Relaxed crystal structures

Ca4PNCl2 (R-3m), relaxed in r2SCAN+rVV10:
{"group": "R-3m", "cell": {"a": 3.878, "c": 39.928}, "sites": [["P", "3a", 0, 0, 0], ["N", "3b", 0, 0, 0.5], ["Ca", "6c", 0, 0, 0.3718], ["Ca", "6c", 0, 0, 0.1372], ["Cl", "6c", 0, 0, 0.2456]]}
